Relaxed structures: Fm-3m CaO(100) on R-3m YOF(0001)

8 cells of CaO(100) on 7 of YOF(0001), with [01-1] along [10-10]; the film is strained by −2.2% and −3.3% in the plane and +1.6% along its normal. The learned potential PET-MAD placed the film on the substrate, for up to three pairs of terminations. DFT then relaxed up to 6 Å on each side of the interface, with the rest of the substrate held and the rest of the film rigid, and the same atoms of each slab alone.

The interface (64 Ca, 42 F, 106 O and 42 Y atoms), relaxed in r2SCAN+rVV10:
254
Lattice="0 6.5576 0 -13.2511 -3.2788 0 0 0 50.4" pbc="T T F"
F -11.356 -2.182 6.745
F -13.249 1.097 6.745
F -9.463 1.097 6.745
F -5.676 1.097 6.745
F -1.891 1.097 6.745
F -7.569 4.375 6.745
F -3.784 4.376 6.745
Y -9.465 -1.093 7.808
Y -5.679 -1.093 7.808
Y -11.358 2.186 7.808
Y -7.572 2.186 7.808
Y -3.786 2.186 7.808
Y 0 2.185 7.808
Y -1.893 5.464 7.808
O -13.25 -3.279 8.379
O -11.357 0 8.379
O -7.571 0 8.379
O -3.784 0 8.379
O -9.464 3.279 8.379
O -5.678 3.279 8.379
O -1.892 3.279 8.379
O -9.464 -1.092 10.064
O -5.678 -1.092 10.064
O -11.358 2.186 10.064
O -7.572 2.186 10.064
O -3.785 2.186 10.064
O 0.001 2.186 10.064
O -1.893 5.465 10.064
Y -11.359 0.001 10.626
Y -7.573 0.001 10.626
Y -3.787 0 10.626
Y -0.001 0 10.626
Y -9.466 3.279 10.626
Y -5.68 3.279 10.626
Y -1.894 3.279 10.626
F -11.358 -2.186 11.686
F -9.465 1.093 11.686
F -5.679 1.093 11.686
F -1.893 1.093 11.686
F -7.572 4.372 11.686
F -3.786 4.372 11.686
F 0 4.372 11.686
F -11.358 0 13.042
F -7.572 0 13.042
F -3.786 0 13.042
F 0 0 13.042
F -9.465 3.279 13.042
F -5.679 3.279 13.042
F -1.893 3.279 13.042
Y -11.358 -2.186 14.088
Y -9.465 1.093 14.088
Y -5.679 1.093 14.088
Y -1.893 1.093 14.088
Y -7.572 4.372 14.088
Y -3.786 4.372 14.088
Y 0 4.372 14.088
O -9.465 -1.093 14.644
O -5.679 -1.093 14.644
O -11.358 2.186 14.644
O -7.572 2.186 14.644
O -3.786 2.186 14.644
O 0 2.186 14.644
O -1.893 5.465 14.644
O -11.358 -2.186 16.361
O -9.465 1.093 16.361
O -5.679 1.093 16.361
O -1.893 1.093 16.361
O -7.572 4.372 16.361
O -3.786 4.372 16.361
O 0 4.372 16.361
Y -9.465 -1.093 16.917
Y -5.679 -1.093 16.917
Y -11.358 2.186 16.917
Y -7.572 2.186 16.917
Y -3.786 2.186 16.917
Y 0 2.186 16.917
Y -1.893 5.465 16.917
F -11.358 0 17.963
F -7.572 0 17.963
F -3.786 0 17.963
F 0 0 17.963
F -9.465 3.279 17.963
F -5.679 3.279 17.963
F -1.893 3.279 17.963
F -13.242 -1.092 19.323
F -9.462 -1.105 19.319
F -5.685 -1.09 19.323
F -11.355 2.185 19.326
F -7.566 2.186 19.327
F -3.796 2.187 19.319
F -1.879 5.468 19.318
Y -13.25 -3.274 20.349
Y -5.675 3.281 20.349
Y -1.872 3.288 20.348
Y -11.314 0.011 20.395
Y -7.603 0.012 20.395
Y -3.797 0.012 20.351
Y -9.462 3.224 20.382
O -11.342 -2.185 20.921
O -13.227 1.092 20.933
O -9.457 1.063 20.94
O -5.694 1.089 20.944
O -1.898 1.104 20.901
O -7.582 4.375 20.92
O -3.774 4.385 20.895
O -3.767 0.014 22.607
O -0.01 0.023 22.583
O -9.457 3.219 22.626
O -5.657 3.305 22.578
O -1.899 3.296 22.596
O -11.352 0 22.701
O -7.567 -0.005 22.716
Y -11.352 -2.213 23.119
Y -1.901 1.1 23.144
Y -7.577 4.343 23.113
Y -3.768 4.377 23.126
Y -13.235 1.096 23.175
Y -5.676 1.095 23.193
Y -9.448 1.055 23.486
F -9.496 -1.217 24.178
F -5.533 -1.053 24.24
F -3.858 2.244 24.207
F -0.142 2.232 24.233
F -11.398 2.283 24.211
F -7.481 2.295 24.204
F -1.789 5.517 24.214
O -9.359 0.89 25.904
Ca -10.978 -0.808 26.471
Ca -7.681 -0.808 26.482
Ca -4.403 -0.807 26.492
O -12.661 0.838 26.527
O -6.029 0.842 26.514
O -2.686 0.834 26.536
Ca -11.015 2.483 26.499
Ca -7.676 2.48 26.503
Ca -4.351 2.473 26.514
Ca -1.027 2.473 26.496
Ca -1.086 5.751 26.502
O -12.601 -2.448 26.577
O -9.327 4.103 26.641
O -6.071 4.1 26.605
O -2.749 4.107 26.56
Ca -12.645 -2.443 28.909
O -10.968 -0.772 28.878
O -7.705 -0.769 28.876
O -4.379 -0.802 28.911
Ca -12.662 0.837 28.904
Ca -6.015 0.839 28.907
Ca -2.707 0.835 28.91
O -10.976 2.449 28.92
O -7.702 2.446 28.926
O -4.372 2.472 28.933
O -1.046 2.472 28.918
Ca -9.337 4.114 28.916
Ca -6.029 4.112 28.917
Ca -2.717 4.114 28.913
O -1.053 5.755 28.922
Ca -9.34 0.843 29.01
O -12.651 -2.442 31.342
Ca -10.995 -0.803 31.342
Ca -7.682 -0.803 31.342
Ca -4.369 -0.803 31.342
O -12.651 0.837 31.342
O -9.338 0.837 31.342
O -6.025 0.837 31.342
O -2.713 0.837 31.342
Ca -10.995 2.476 31.342
Ca -7.682 2.476 31.342
Ca -4.369 2.476 31.342
Ca -1.056 2.476 31.342
O -9.338 4.115 31.342
O -6.025 4.115 31.342
O -2.713 4.115 31.342
Ca -1.056 5.755 31.342
Ca -12.651 -2.442 33.777
O -10.995 -0.803 33.777
O -7.682 -0.803 33.777
O -4.369 -0.803 33.777
Ca -12.651 0.837 33.777
Ca -9.338 0.837 33.777
Ca -6.025 0.837 33.777
Ca -2.713 0.837 33.777
O -10.995 2.476 33.777
O -7.682 2.476 33.777
O -4.369 2.476 33.777
O -1.056 2.476 33.777
Ca -9.338 4.115 33.777
Ca -6.025 4.115 33.777
Ca -2.713 4.115 33.777
O -1.056 5.755 33.777
O -12.651 -2.442 36.212
Ca -10.995 -0.803 36.212
Ca -7.682 -0.803 36.212
Ca -4.369 -0.803 36.212
O -12.651 0.837 36.212
O -9.338 0.837 36.212
O -6.025 0.837 36.212
O -2.713 0.837 36.212
Ca -10.995 2.476 36.212
Ca -7.682 2.476 36.212
Ca -4.369 2.476 36.212
Ca -1.056 2.476 36.212
O -9.338 4.115 36.212
O -6.025 4.115 36.212
O -2.713 4.115 36.212
Ca -1.056 5.755 36.212
Ca -12.651 -2.442 38.648
O -10.995 -0.803 38.648
O -7.682 -0.803 38.648
O -4.369 -0.803 38.648
Ca -12.651 0.837 38.648
Ca -9.338 0.837 38.648
Ca -6.025 0.837 38.648
Ca -2.713 0.837 38.648
O -10.995 2.476 38.648
O -7.682 2.476 38.648
O -4.369 2.476 38.648
O -1.056 2.476 38.648
Ca -9.338 4.115 38.648
Ca -6.025 4.115 38.648
Ca -2.713 4.115 38.648
O -1.056 5.755 38.648
O -12.651 -2.442 41.059
Ca -10.991 -0.802 41.073
Ca -7.678 -0.802 41.073
Ca -4.366 -0.802 41.073
O -12.651 0.837 41.059
O -9.338 0.837 41.059
O -6.025 0.837 41.059
O -2.713 0.837 41.059
Ca -10.991 2.477 41.073
Ca -7.678 2.477 41.073
Ca -4.366 2.477 41.073
Ca -1.053 2.477 41.073
O -9.338 4.116 41.059
O -6.025 4.115 41.059
O -2.713 4.116 41.059
Ca -1.053 5.756 41.073
O -10.994 -0.806 43.443
O -7.682 -0.806 43.443
O -4.369 -0.805 43.443
O -10.994 2.473 43.443
O -7.682 2.473 43.443
O -4.369 2.473 43.443
O -1.056 2.473 43.443
O -1.056 5.752 43.443
Ca -12.65 -2.445 43.485
Ca -12.65 0.834 43.485
Ca -9.337 0.834 43.485
Ca -6.024 0.834 43.485
Ca -2.711 0.834 43.485
Ca -9.337 4.113 43.485
Ca -6.024 4.113 43.485
Ca -2.711 4.113 43.485

The strained slab of Fm-3m CaO(100) alone (64 Ca and 64 O atoms), relaxed in r2SCAN+rVV10:
128
Lattice="0 6.5576 0 -13.2511 -3.2788 0 0 0 30.24" pbc="T T F"
Ca -10.946 -0.845 6.645
Ca -7.633 -0.845 6.644
Ca -4.32 -0.845 6.645
Ca -10.946 2.434 6.645
Ca -7.633 2.434 6.645
Ca -4.32 2.434 6.645
Ca -1.007 2.434 6.645
Ca -1.007 5.713 6.645
O -12.602 -2.484 6.671
O -12.602 0.795 6.671
O -9.29 0.794 6.671
O -5.977 0.794 6.671
O -2.664 0.795 6.671
O -9.29 4.073 6.671
O -5.977 4.073 6.671
O -2.664 4.073 6.671
Ca -12.602 -2.484 9.046
O -10.946 -0.844 9.035
O -7.633 -0.844 9.035
O -4.32 -0.844 9.035
Ca -12.602 0.795 9.046
Ca -9.29 0.795 9.046
Ca -5.977 0.795 9.045
Ca -2.664 0.795 9.046
O -10.946 2.434 9.035
O -7.633 2.434 9.035
O -4.32 2.434 9.035
O -1.008 2.434 9.035
Ca -9.29 4.074 9.046
Ca -5.977 4.074 9.046
Ca -2.664 4.074 9.046
O -1.008 5.713 9.035
O -12.602 -2.483 11.465
Ca -10.946 -0.843 11.465
Ca -7.633 -0.843 11.465
Ca -4.32 -0.843 11.465
O -12.602 0.796 11.465
O -9.29 0.796 11.465
O -5.977 0.796 11.465
O -2.664 0.796 11.465
Ca -10.946 2.435 11.465
Ca -7.633 2.435 11.465
Ca -4.32 2.435 11.465
Ca -1.008 2.435 11.465
O -9.29 4.075 11.465
O -5.977 4.075 11.465
O -2.664 4.075 11.465
Ca -1.008 5.714 11.465
Ca -12.602 -2.483 13.901
O -10.946 -0.843 13.901
O -7.633 -0.843 13.901
O -4.32 -0.843 13.901
Ca -12.602 0.796 13.901
Ca -9.29 0.796 13.901
Ca -5.977 0.796 13.901
Ca -2.664 0.796 13.901
O -10.946 2.435 13.901
O -7.633 2.435 13.901
O -4.32 2.435 13.901
O -1.008 2.435 13.901
Ca -9.29 4.075 13.901
Ca -5.977 4.075 13.901
Ca -2.664 4.075 13.901
O -1.008 5.714 13.901
O -12.602 -2.483 16.336
Ca -10.946 -0.843 16.336
Ca -7.633 -0.843 16.336
Ca -4.32 -0.843 16.336
O -12.602 0.796 16.336
O -9.29 0.796 16.336
O -5.977 0.796 16.336
O -2.664 0.796 16.336
Ca -10.946 2.435 16.336
Ca -7.633 2.435 16.336
Ca -4.32 2.435 16.336
Ca -1.008 2.435 16.336
O -9.29 4.075 16.336
O -5.977 4.075 16.336
O -2.664 4.075 16.336
Ca -1.008 5.714 16.336
Ca -12.602 -2.483 18.771
O -10.946 -0.843 18.771
O -7.633 -0.843 18.771
O -4.32 -0.843 18.771
Ca -12.602 0.796 18.771
Ca -9.29 0.796 18.771
Ca -5.977 0.796 18.771
Ca -2.664 0.796 18.771
O -10.946 2.435 18.771
O -7.633 2.435 18.771
O -4.32 2.435 18.771
O -1.008 2.435 18.771
Ca -9.29 4.075 18.771
Ca -5.977 4.075 18.771
Ca -2.664 4.075 18.771
O -1.008 5.714 18.771
O -12.602 -2.483 21.182
Ca -10.943 -0.843 21.196
Ca -7.63 -0.843 21.196
Ca -4.317 -0.843 21.196
O -12.602 0.796 21.182
O -9.29 0.796 21.182
O -5.977 0.796 21.182
O -2.664 0.796 21.182
Ca -10.943 2.436 21.196
Ca -7.63 2.436 21.196
Ca -4.317 2.436 21.196
Ca -1.004 2.436 21.196
O -9.29 4.075 21.182
O -5.977 4.075 21.182
O -2.664 4.075 21.182
Ca -1.004 5.715 21.196
Ca -12.601 -2.485 23.609
O -10.946 -0.846 23.567
O -7.633 -0.846 23.567
O -4.32 -0.846 23.567
Ca -12.601 0.793 23.609
Ca -9.288 0.793 23.609
Ca -5.975 0.794 23.609
Ca -2.663 0.793 23.609
O -10.946 2.433 23.567
O -7.633 2.433 23.567
O -4.32 2.433 23.567
O -1.007 2.433 23.567
Ca -9.288 4.072 23.609
Ca -5.975 4.072 23.609
Ca -2.663 4.072 23.609
O -1.007 5.712 23.567
